Relaxed crystal structures

Sc4FeBe (P2/m), relaxed in r2SCAN:
{"group": "P2/m", "cell": {"a": 6.205, "b": 5.618, "c": 6.781, "beta": 92.13}, "sites": [["Sc", "2m", 0.1589, 0, 0.6892], ["Sc", "2m", 0.3242, 0, 0.1624], ["Sc", "2n", 0.1789, 0.5, 0.3336], ["Sc", "2n", 0.3335, 0.5, 0.8138], ["Fe", "2i", 0, 0.2866, 0], ["Be", "2l", 0.5, 0.2075, 0.5]]}

TiFeBe4 (P-6m2), relaxed in r2SCAN:
{"group": "P-6m2", "cell": {"a": 4.383, "c": 3.706}, "sites": [["Ti", "1a", 0, 0, 0], ["Fe", "1c", "1/3", "2/3", 0], ["Be", "1e", "2/3", "1/3", 0], ["Be", "3k", 0.4987, 0.5013, 0.5]]}

TiFeBe4 (P63mc), relaxed in r2SCAN:
{"group": "P6_3mc", "cell": {"a": 4.272, "c": 7.057}, "sites": [["Ti", "2b", "1/3", "2/3", 0.063], ["Fe", "2b", "1/3", "2/3", 0.4314], ["Be", "2a", 0, 0, -0.0011], ["Be", "6c", 0.8314, 0.1686, 0.2517]]}

Sc4FeSi (I422), relaxed in r2SCAN:
{"group": "I422", "cell": {"a": 6.549, "c": 5.629}, "sites": [["Sc", "8j", 0.3259, 0.8259, 0.25], ["Fe", "2a", 0, 0, 0], ["Si", "2b", 0, 0, 0.5]]}

ZrFeAl4 (P4/mmm), relaxed in r2SCAN:
{"group": "P4/mmm", "cell": {"a": 3.959, "c": 12.014}, "sites": [["Fe", "1a", 0, 0, 0], ["Fe", "1c", 0.5, 0.5, 0], ["Al", "4i", 0, 0.5, 0.1435], ["Zr", "2g", 0, 0, 0.3285], ["Al", "2h", 0.5, 0.5, 0.3206], ["Al", "2e", 0, 0.5, 0.5]]}

ZrFeAl4 (P4/mmm), no spin, relaxed in r2SCAN:
{"group": "P4/mmm", "cell": {"a": 4.058, "c": 11.113}, "sites": [["Fe", "1a", 0, 0, 0], ["Fe", "1c", 0.5, 0.5, 0], ["Al", "4i", 0, 0.5, 0.1209], ["Zr", "2g", 0, 0, 0.3173], ["Al", "2h", 0.5, 0.5, 0.3047], ["Al", "2e", 0, 0.5, 0.5]]}

ZrFeAl4 (Cmcm), relaxed in r2SCAN:
{"group": "Cmcm", "cell": {"a": 3.864, "b": 15.009, "c": 6.693}, "sites": [["Zr", "4c", 0, 0.1228, 0.25], ["Fe", "4c", 0, 0.7686, 0.25], ["Al", "8f", 0, 0.3162, 0.0517], ["Al", "4c", 0, 0.9267, 0.25], ["Al", "4b", 0, 0.5, 0]]}

ZrFeAl4 (Cmme), relaxed in r2SCAN:
{"group": "Cmme", "cell": {"a": 5.658, "b": 23.305, "c": 5.674}, "sites": [["Zr", "8m", 0, 0.1617, 0.2477], ["Fe", "8m", 0, 0.0051, 0.2708], ["Al", "4e", 0.25, 0.25, 0], ["Al", "4f", 0.25, 0.25, 0.5], ["Al", "8j", 0.25, 0.0651, 0], ["Al", "8k", 0.25, 0.0714, 0.5], ["Al", "8m", 0, 0.1588, 0.7497]]}

ZrFeAl4 (P4/nmm), relaxed in r2SCAN:
{"group": "P4/nmm", "origin": 1, "cell": {"a": 3.953, "c": 12.121}, "sites": [["Fe", "2c", 0, 0.5, 0.0076], ["Al", "4f", 0, 0, 0.1398], ["Zr", "2c", 0, 0.5, 0.3137], ["Al", "2c", 0, 0.5, 0.6776], ["Al", "2b", 0, 0, 0.5]]}
